Relaxed structures from a DFT study of Ru(cyclo[CH2CHCHCHCHCH])(cymene) adsorbed on Ru(10-11)

They can include metastable forms and reference structures, such as a clean host or a free molecule. Learned potentials proposed many of the starting structures, and made any amorphous part.

A slab (C16H21Ru97), relaxed in rev-vdW-DF2 with the first 48 atoms held:
134
Lattice="12.7002 0 0 -2.2867 12.4927 0 0 0 25" pbc="T T F"
Ru -0.196 1.928 6
Ru 6.154 1.928 6
Ru 1.54 4.01 6
Ru 7.89 4.01 6
Ru 3.275 6.092 6
Ru 9.625 6.092 6
Ru -1.339 8.174 6
Ru 5.011 8.174 6
Ru 0.396 10.256 6
Ru 6.746 10.256 6
Ru 2.132 12.338 6
Ru 8.482 12.338 6
Ru 2.401 1.528 6.343
Ru 8.751 1.528 6.343
Ru 4.136 3.61 6.343
Ru 10.486 3.61 6.343
Ru -0.478 5.692 6.343
Ru 5.872 5.692 6.343
Ru 1.257 7.774 6.343
Ru 7.607 7.774 6.343
Ru 2.993 9.856 6.343
Ru 9.343 9.856 6.343
Ru -1.622 11.938 6.343
Ru 4.728 11.938 6.343
Ru 4.419 1.61 8.058
Ru 10.769 1.61 8.058
Ru -0.196 3.692 8.058
Ru 6.154 3.692 8.058
Ru 1.54 5.774 8.058
Ru 7.89 5.774 8.058
Ru 3.275 7.856 8.058
Ru 9.625 7.856 8.058
Ru -1.339 9.939 8.058
Ru 5.011 9.939 8.058
Ru 0.396 12.021 8.058
Ru 6.746 12.021 8.058
Ru 0.665 1.21 8.401
Ru 7.015 1.21 8.401
Ru 2.401 3.292 8.401
Ru 8.751 3.292 8.401
Ru 4.136 5.374 8.401
Ru 10.486 5.374 8.401
Ru -0.478 7.456 8.401
Ru 5.872 7.456 8.401
Ru 1.257 9.539 8.401
Ru 7.607 9.539 8.401
Ru 2.993 11.621 8.401
Ru 9.343 11.621 8.401
Ru 2.677 1.296 10.149
Ru 4.409 3.372 10.129
Ru -0.205 5.467 10.149
Ru 7.895 7.54 10.124
Ru 3.272 9.618 10.133
Ru -1.348 11.715 10.148
Ru 9.025 1.306 10.152
Ru 10.76 3.389 10.155
Ru 6.135 5.466 10.169
Ru 1.545 7.55 10.156
Ru 9.619 9.63 10.155
Ru 5.003 11.701 10.18
Ru 5.287 0.881 10.488
Ru 11.62 0.898 10.479
Ru 0.653 2.985 10.472
Ru 6.999 2.986 10.464
Ru 2.41 5.066 10.475
Ru 8.719 5.066 10.486
Ru 4.135 7.146 10.507
Ru 10.478 7.147 10.48
Ru -0.479 9.23 10.483
Ru 5.856 9.215 10.473
Ru 1.271 11.307 10.491
Ru 7.59 11.314 10.487
Ru 0.956 0.961 12.144
Ru 7.334 0.996 12.133
Ru 2.675 3.038 12.116
Ru 9.059 3.056 12.142
Ru 10.782 5.131 12.144
Ru -0.183 7.206 12.139
Ru 1.534 9.264 12.146
Ru 7.917 9.275 12.126
Ru 9.641 11.363 12.147
Ru 4.383 5.14 12.202
Ru 6.201 7.218 12.168
Ru 3.286 11.423 12.203
Ru 3.523 0.6 12.416
Ru 9.921 0.621 12.412
Ru 5.271 2.657 12.413
Ru 11.627 2.673 12.428
Ru 0.641 4.744 12.422
Ru 8.765 6.846 12.413
Ru 10.48 8.918 12.43
Ru -0.495 10.999 12.416
Ru 7.036 4.723 12.534
Ru 2.33 6.761 12.482
Ru 4.208 8.91 12.497
Ru 5.968 11.019 12.535
Ru 4.43 6.959 14.085
C 5.63 4.076 14.347
C 3.179 11.711 14.341
H 3.433 4.072 14.389
C 3.073 10.277 14.351
H 6.839 0.882 14.539
H 2.085 9.825 14.53
H 5.702 2.998 14.632
C 4.299 4.71 14.604
C 4.244 9.432 14.562
C 5.552 10.099 14.603
C 5.664 11.519 14.641
H 2.243 12.235 14.604
C 6.775 4.911 14.672
H 6.412 9.478 14.866
C 4.427 12.338 14.928
H 8.236 3.328 15.002
H 6.6 11.924 15.041
H 1.407 5.1 15.085
C 6.381 6.265 15.152
H 8.844 4.964 15.334
H 7.202 6.981 15.268
H 4.073 8.593 15.296
C 7.961 4.313 15.41
C 4.108 5.597 15.741
H 2.018 3.66 15.948
C 5.254 6.415 16.013
H 1.956 7.451 16.038
H 4.306 12.451 16.03
C 1.736 4.716 16.07
H 7.71 4.192 16.483
C 2.873 5.572 16.631
H 0.867 4.755 16.742
H 5.234 7.175 16.799
C 2.35 6.979 16.954
H 3.125 7.633 17.379
H 3.204 5.111 17.584
H 1.53 6.92 17.685

A slab (C16H21Ru97), relaxed in rev-vdW-DF2 with the first 48 atoms held:
134
Lattice="12.7002 0 0 -2.2867 12.4927 0 0 0 25" pbc="T T F"
Ru -0.196 1.928 6
Ru 6.154 1.928 6
Ru 1.54 4.01 6
Ru 7.89 4.01 6
Ru 3.275 6.092 6
Ru 9.625 6.092 6
Ru -1.339 8.174 6
Ru 5.011 8.174 6
Ru 0.396 10.256 6
Ru 6.746 10.256 6
Ru 2.132 12.338 6
Ru 8.482 12.338 6
Ru 2.401 1.528 6.343
Ru 8.751 1.528 6.343
Ru 4.136 3.61 6.343
Ru 10.486 3.61 6.343
Ru -0.478 5.692 6.343
Ru 5.872 5.692 6.343
Ru 1.257 7.774 6.343
Ru 7.607 7.774 6.343
Ru 2.993 9.856 6.343
Ru 9.343 9.856 6.343
Ru -1.622 11.938 6.343
Ru 4.728 11.938 6.343
Ru 4.419 1.61 8.058
Ru 10.769 1.61 8.058
Ru -0.196 3.692 8.058
Ru 6.154 3.692 8.058
Ru 1.54 5.774 8.058
Ru 7.89 5.774 8.058
Ru 3.275 7.856 8.058
Ru 9.625 7.856 8.058
Ru -1.339 9.939 8.058
Ru 5.011 9.939 8.058
Ru 0.396 12.021 8.058
Ru 6.746 12.021 8.058
Ru 0.665 1.21 8.401
Ru 7.015 1.21 8.401
Ru 2.401 3.292 8.401
Ru 8.751 3.292 8.401
Ru 4.136 5.374 8.401
Ru 10.486 5.374 8.401
Ru -0.478 7.456 8.401
Ru 5.872 7.456 8.401
Ru 1.257 9.539 8.401
Ru 7.607 9.539 8.401
Ru 2.993 11.621 8.401
Ru 9.343 11.621 8.401
Ru 9.02 1.303 10.117
Ru 10.798 3.389 10.09
Ru -0.207 5.468 10.139
Ru 1.537 7.546 10.144
Ru 3.255 9.619 10.141
Ru 5.011 11.697 10.128
Ru 2.661 1.304 10.159
Ru 4.421 3.367 10.179
Ru 6.166 5.451 10.158
Ru 7.87 7.553 10.156
Ru 9.611 9.647 10.159
Ru -1.363 11.711 10.156
Ru 5.258 0.902 10.487
Ru 11.607 0.91 10.483
Ru 0.662 2.989 10.483
Ru 7.003 2.974 10.51
Ru 2.419 5.049 10.491
Ru 8.757 5.067 10.458
Ru 4.15 7.122 10.485
Ru 10.471 7.163 10.48
Ru -0.494 9.235 10.468
Ru 5.865 9.217 10.49
Ru 1.236 11.312 10.48
Ru 7.59 11.336 10.504
Ru 0.959 0.97 12.12
Ru 9.147 3.125 12.071
Ru 4.436 5.103 12.143
Ru 10.804 5.133 12.121
Ru -0.173 7.216 12.137
Ru 1.551 9.28 12.143
Ru 7.908 9.285 12.142
Ru 3.281 11.357 12.124
Ru 7.205 0.851 12.166
Ru 2.679 3.02 12.153
Ru 6.202 7.223 12.158
Ru 9.639 11.375 12.2
Ru 3.518 0.532 12.427
Ru 0.654 4.779 12.411
Ru 2.376 6.832 12.406
Ru 8.796 6.86 12.417
Ru 4.103 8.901 12.413
Ru 10.491 8.906 12.421
Ru 5.83 10.939 12.424
Ru -0.473 10.978 12.418
Ru 9.8 0.552 12.576
Ru 5.29 2.58 12.637
Ru 11.649 2.657 12.564
Ru 7.161 4.736 12.604
Ru 7.958 2.452 13.924
C 11.238 0.103 14.156
H 2.408 3.021 14.216
H 9.629 11.676 14.166
C 4.563 4.916 14.264
C 5.848 5.604 14.333
C 11.917 1.397 14.365
H 5.803 6.71 14.404
C 4.518 3.467 14.554
H 3.703 5.513 14.596
H 3.747 0.803 14.68
H 0.276 1.373 14.654
C 11.113 2.528 14.744
C 7.615 12.397 14.658
H 7.312 11.358 14.833
C 7.025 4.988 14.875
H 8.174 6.83 14.923
C 5.735 2.843 15.012
C 3.179 2.909 15.046
C 9.703 2.351 15.194
H 11.637 3.393 15.165
C 3.219 1.433 15.433
C 6.923 3.615 15.358
H 9.099 5.376 15.396
H 5.635 1.875 15.507
C 8.114 5.86 15.454
C 9.358 0.923 15.632
H 2.204 1.03 15.552
H 8.258 0.777 15.729
H 2.341 4.754 15.915
H 9.484 3.093 15.979
C 2.598 3.729 16.212
H 7.396 3.396 16.326
H 3.75 1.287 16.388
H 7.899 6.083 16.516
H 1.679 3.25 16.585
H 9.753 0.727 16.656
H 3.322 3.777 17.043

A slab (C16H21Ru97), relaxed in rev-vdW-DF2 with the first 48 atoms held:
134
Lattice="12.7002 0 0 -2.2867 12.4927 0 0 0 25" pbc="T T F"
Ru -0.196 1.928 6
Ru 6.154 1.928 6
Ru 1.54 4.01 6
Ru 7.89 4.01 6
Ru 3.275 6.092 6
Ru 9.625 6.092 6
Ru -1.339 8.174 6
Ru 5.011 8.174 6
Ru 0.396 10.256 6
Ru 6.746 10.256 6
Ru 2.132 12.338 6
Ru 8.482 12.338 6
Ru 2.401 1.528 6.343
Ru 8.751 1.528 6.343
Ru 4.136 3.61 6.343
Ru 10.486 3.61 6.343
Ru -0.478 5.692 6.343
Ru 5.872 5.692 6.343
Ru 1.257 7.774 6.343
Ru 7.607 7.774 6.343
Ru 2.993 9.856 6.343
Ru 9.343 9.856 6.343
Ru -1.622 11.938 6.343
Ru 4.728 11.938 6.343
Ru 4.419 1.61 8.058
Ru 10.769 1.61 8.058
Ru -0.196 3.692 8.058
Ru 6.154 3.692 8.058
Ru 1.54 5.774 8.058
Ru 7.89 5.774 8.058
Ru 3.275 7.856 8.058
Ru 9.625 7.856 8.058
Ru -1.339 9.939 8.058
Ru 5.011 9.939 8.058
Ru 0.396 12.021 8.058
Ru 6.746 12.021 8.058
Ru 0.665 1.21 8.401
Ru 7.015 1.21 8.401
Ru 2.401 3.292 8.401
Ru 8.751 3.292 8.401
Ru 4.136 5.374 8.401
Ru 10.486 5.374 8.401
Ru -0.478 7.456 8.401
Ru 5.872 7.456 8.401
Ru 1.257 9.539 8.401
Ru 7.607 9.539 8.401
Ru 2.993 11.621 8.401
Ru 9.343 11.621 8.401
Ru 9.029 1.289 10.147
Ru 10.754 3.388 10.13
Ru -0.216 5.479 10.122
Ru 7.881 7.549 10.14
Ru 3.281 9.619 10.123
Ru 9.623 9.618 10.14
Ru 5.005 11.717 10.145
Ru 2.672 1.304 10.156
Ru 4.415 3.385 10.153
Ru 6.147 5.455 10.154
Ru 1.527 7.547 10.168
Ru -1.34 11.702 10.164
Ru 5.265 0.893 10.478
Ru 11.639 0.881 10.486
Ru 0.654 2.987 10.478
Ru 7.011 2.978 10.471
Ru 2.367 5.064 10.495
Ru 8.747 5.061 10.478
Ru 4.118 7.144 10.475
Ru 10.507 7.153 10.498
Ru -0.483 9.202 10.527
Ru 5.868 9.226 10.477
Ru 1.248 11.298 10.474
Ru 7.633 11.3 10.486
Ru 7.315 0.958 12.142
Ru 2.716 3.036 12.128
Ru 9.034 3.048 12.133
Ru 4.455 5.116 12.133
Ru 10.768 5.108 12.137
Ru 6.17 7.201 12.139
Ru 7.87 9.27 12.134
Ru 3.306 11.364 12.132
Ru 0.964 1.006 12.159
Ru 1.571 9.323 12.169
Ru 9.648 11.335 12.183
Ru -0.093 7.174 12.29
Ru 3.61 0.618 12.417
Ru 9.881 0.586 12.413
Ru 5.298 2.673 12.425
Ru 11.569 2.658 12.388
Ru 7.014 4.742 12.431
Ru 8.729 6.818 12.405
Ru 4.157 8.941 12.406
Ru 5.857 10.995 12.419
Ru 0.656 4.63 12.534
Ru 10.404 8.806 12.474
Ru -0.347 11.089 12.529
Ru 2.532 6.813 12.558
Ru -0.422 9.06 14.027
H 0.593 0.849 14.16
C -1.488 12.222 14.168
C 10.043 11.348 14.341
C 0.114 5.491 14.528
C 0.564 6.891 14.466
H 10.83 0.44 14.609
H 3.146 3.89 14.644
C 2.951 6.053 14.625
C 2.014 7.131 14.611
H 2.849 0.158 14.731
C 1.049 4.413 14.654
C -0.188 11.845 14.669
H -0.939 5.323 14.774
H 3.968 6.309 14.938
H 2.323 8.121 14.947
C 10.423 10.016 14.93
H 0.639 3.464 15.016
C 2.481 4.681 15.045
H 7.975 11.284 15.034
H 9.571 9.357 15.137
H 2.754 10.131 15.141
C 8.842 11.959 15.059
H -0.079 7.527 15.178
H 2.531 11.88 15.184
C -0.013 10.723 15.578
C -1.165 9.908 15.835
C 2.519 10.975 15.81
H 9.094 12.169 16.119
H 2.574 4.615 16.154
C 1.18 10.761 16.526
H 3.334 11.071 16.544
H -1.208 9.242 16.698
H 1.352 8.613 16.922
H 1.01 11.66 17.157
C 1.261 9.562 17.475
H 0.386 9.491 18.136
H 2.15 9.656 18.115

A slab (C16H21Ru97), relaxed in rev-vdW-DF2 with the first 48 atoms held:
134
Lattice="12.7002 0 0 -2.2867 12.4927 0 0 0 25" pbc="T T F"
Ru -0.196 1.928 6
Ru 6.154 1.928 6
Ru 1.54 4.01 6
Ru 7.89 4.01 6
Ru 3.275 6.092 6
Ru 9.625 6.092 6
Ru -1.339 8.174 6
Ru 5.011 8.174 6
Ru 0.396 10.256 6
Ru 6.746 10.256 6
Ru 2.132 12.338 6
Ru 8.482 12.338 6
Ru 2.401 1.528 6.343
Ru 8.751 1.528 6.343
Ru 4.136 3.61 6.343
Ru 10.486 3.61 6.343
Ru -0.478 5.692 6.343
Ru 5.872 5.692 6.343
Ru 1.257 7.774 6.343
Ru 7.607 7.774 6.343
Ru 2.993 9.856 6.343
Ru 9.343 9.856 6.343
Ru -1.622 11.938 6.343
Ru 4.728 11.938 6.343
Ru 4.419 1.61 8.058
Ru 10.769 1.61 8.058
Ru -0.196 3.692 8.058
Ru 6.154 3.692 8.058
Ru 1.54 5.774 8.058
Ru 7.89 5.774 8.058
Ru 3.275 7.856 8.058
Ru 9.625 7.856 8.058
Ru -1.339 9.939 8.058
Ru 5.011 9.939 8.058
Ru 0.396 12.021 8.058
Ru 6.746 12.021 8.058
Ru 0.665 1.21 8.401
Ru 7.015 1.21 8.401
Ru 2.401 3.292 8.401
Ru 8.751 3.292 8.401
Ru 4.136 5.374 8.401
Ru 10.486 5.374 8.401
Ru -0.478 7.456 8.401
Ru 5.872 7.456 8.401
Ru 1.257 9.539 8.401
Ru 7.607 9.539 8.401
Ru 2.993 11.621 8.401
Ru 9.343 11.621 8.401
Ru 2.671 1.297 10.149
Ru -0.198 5.464 10.137
Ru 6.146 5.47 10.136
Ru 1.536 7.548 10.148
Ru 7.88 7.548 10.135
Ru 3.263 9.628 10.146
Ru 9.617 9.625 10.147
Ru 5.012 11.698 10.128
Ru 9.016 1.307 10.169
Ru 4.413 3.375 10.167
Ru 10.773 3.395 10.159
Ru -1.349 11.701 10.152
Ru 5.282 0.901 10.473
Ru 11.606 0.908 10.467
Ru 0.667 2.99 10.463
Ru 7.014 2.989 10.506
Ru 8.754 5.039 10.507
Ru 2.4 5.052 10.5
Ru 4.14 7.113 10.488
Ru 10.484 7.112 10.491
Ru -0.488 9.224 10.474
Ru 5.862 9.229 10.476
Ru 1.255 11.314 10.481
Ru 7.602 11.325 10.483
Ru 0.97 0.933 12.124
Ru 2.664 3.022 12.149
Ru -0.174 7.249 12.131
Ru 6.17 7.25 12.133
Ru 1.559 9.3 12.141
Ru 7.901 9.299 12.144
Ru 3.314 11.363 12.136
Ru 9.65 11.358 12.138
Ru 7.304 0.948 12.179
Ru 9.072 3.077 12.244
Ru 4.46 5.118 12.191
Ru 10.811 5.159 12.255
Ru 3.51 0.502 12.413
Ru 9.9 0.531 12.431
Ru 0.697 4.77 12.412
Ru 2.399 6.852 12.409
Ru 8.718 6.865 12.396
Ru 4.124 8.918 12.423
Ru 10.468 8.908 12.424
Ru -0.504 10.969 12.431
Ru 5.862 10.988 12.421
Ru 5.212 2.494 12.527
Ru 11.678 2.559 12.508
Ru 7.04 4.815 12.464
Ru 7.218 2.892 14.03
H 2.779 3.404 14.177
C 3.912 3.401 14.189
C 9.951 4.828 14.32
C 9.583 3.402 14.361
C 4.571 4.703 14.361
C 11.305 5.275 14.403
C 10.713 2.452 14.488
H 0.7 4.615 14.482
C 12.068 2.888 14.624
H 9.149 5.54 14.56
H 3.85 1.297 14.703
C 4.514 2.175 14.654
H 2.771 5.928 14.651
H 11.446 6.321 14.694
H 10.455 1.432 14.811
C -0.324 4.333 14.895
C 5.955 4.554 14.938
H 3.534 11.912 14.874
H 0.091 2.164 15.012
C 3.778 5.781 15.096
H 4.304 6.746 15.071
H 8.792 3.191 15.162
H 6.441 5.509 15.176
C 5.685 2.175 15.518
H 8.02 0.552 15.707
C 6.263 3.456 15.825
H 2.045 12.132 15.831
C 3.143 12.14 15.883
H -0.155 4.506 15.983
H 3.626 5.49 16.155
C 6.002 0.968 16.402
H 3.444 11.316 16.547
C 7.509 0.801 16.653
H 6.887 3.601 16.711
H 7.974 1.703 17.076
H 5.523 1.181 17.381
H 5.397 12.468 17.359

A slab (C16H21Ru97), relaxed in rev-vdW-DF2 with the first 48 atoms held:
134
Lattice="12.7002 0 0 -2.2867 12.4927 0 0 0 25" pbc="T T F"
Ru -0.196 1.928 6
Ru 6.154 1.928 6
Ru 1.54 4.01 6
Ru 7.89 4.01 6
Ru 3.275 6.092 6
Ru 9.625 6.092 6
Ru -1.339 8.174 6
Ru 5.011 8.174 6
Ru 0.396 10.256 6
Ru 6.746 10.256 6
Ru 2.132 12.338 6
Ru 8.482 12.338 6
Ru 2.401 1.528 6.343
Ru 8.751 1.528 6.343
Ru 4.136 3.61 6.343
Ru 10.486 3.61 6.343
Ru -0.478 5.692 6.343
Ru 5.872 5.692 6.343
Ru 1.257 7.774 6.343
Ru 7.607 7.774 6.343
Ru 2.993 9.856 6.343
Ru 9.343 9.856 6.343
Ru -1.622 11.938 6.343
Ru 4.728 11.938 6.343
Ru 4.419 1.61 8.058
Ru 10.769 1.61 8.058
Ru -0.196 3.692 8.058
Ru 6.154 3.692 8.058
Ru 1.54 5.774 8.058
Ru 7.89 5.774 8.058
Ru 3.275 7.856 8.058
Ru 9.625 7.856 8.058
Ru -1.339 9.939 8.058
Ru 5.011 9.939 8.058
Ru 0.396 12.021 8.058
Ru 6.746 12.021 8.058
Ru 0.665 1.21 8.401
Ru 7.015 1.21 8.401
Ru 2.401 3.292 8.401
Ru 8.751 3.292 8.401
Ru 4.136 5.374 8.401
Ru 10.486 5.374 8.401
Ru -0.478 7.456 8.401
Ru 5.872 7.456 8.401
Ru 1.257 9.539 8.401
Ru 7.607 9.539 8.401
Ru 2.993 11.621 8.401
Ru 9.343 11.621 8.401
Ru 2.673 1.297 10.123
Ru 4.415 3.359 10.107
Ru 7.883 7.537 10.131
Ru 9.616 9.629 10.142
Ru -1.342 11.709 10.138
Ru 9.028 1.308 10.159
Ru 10.765 3.373 10.152
Ru -0.211 5.466 10.152
Ru 6.153 5.462 10.157
Ru 1.541 7.55 10.155
Ru 3.286 9.632 10.174
Ru 4.997 11.704 10.151
Ru 5.273 0.885 10.486
Ru 11.63 0.89 10.475
Ru 0.663 2.976 10.473
Ru 6.998 2.995 10.475
Ru 2.409 5.066 10.466
Ru 8.746 5.065 10.47
Ru 4.149 7.143 10.503
Ru 10.463 7.149 10.482
Ru -0.474 9.226 10.493
Ru 5.876 9.208 10.478
Ru 1.257 11.303 10.478
Ru 7.596 11.307 10.483
Ru 0.952 0.964 12.143
Ru 7.326 0.987 12.127
Ru 9.067 3.026 12.131
Ru 2.697 3.058 12.136
Ru 10.804 5.107 12.142
Ru -0.19 7.183 12.13
Ru 7.913 9.321 12.125
Ru 9.65 11.379 12.14
Ru 4.406 5.1 12.173
Ru 1.569 9.25 12.195
Ru 3.335 11.422 12.231
Ru 6.177 7.173 12.254
Ru 3.513 0.639 12.436
Ru 9.9 0.576 12.428
Ru 11.634 2.641 12.43
Ru 5.244 2.664 12.396
Ru 0.655 4.725 12.414
Ru 10.486 8.937 12.412
Ru -0.512 11.005 12.441
Ru 5.918 11.012 12.418
Ru 7.025 4.638 12.543
Ru 2.34 6.674 12.479
Ru 8.842 6.847 12.55
Ru 4.205 8.942 12.544
Ru 4.275 6.966 13.982
C 2.061 11.707 14.042
C 1.219 10.496 14.103
C 1.853 9.216 14.328
H 3.834 0.182 14.365
C 9.27 5.643 14.404
C 3.469 11.617 14.39
C 8.169 4.671 14.453
C 6.53 6.553 14.458
C 7.674 7.473 14.454
C 3.332 9.137 14.52
H 0.187 10.621 14.514
C 6.812 5.112 14.634
H 10.274 5.243 14.606
H 7.447 8.528 14.646
H 10.235 8.83 14.603
H 6.222 0.067 14.699
H -0.854 6.87 14.731
C 9.025 7.033 14.687
H 8.425 3.666 14.811
H 1.242 8.426 14.772
H 4.809 4.508 15.213
H 5.736 6.932 15.227
H 3.546 8.256 15.245
H 5.036 10.341 15.161
C 3.934 10.393 15.151
H 6.028 3.221 15.34
C 10.043 7.976 15.32
C 5.86 4.301 15.479
C -1.32 7.311 15.631
H -0.622 8.057 16.041
H 3.608 10.484 16.213
H 11.261 6.514 16.383
H 8.568 9.223 16.377
H 6.002 4.537 16.551
C 9.468 8.63 16.587
H 10.214 9.301 17.037
H 9.208 7.857 17.329
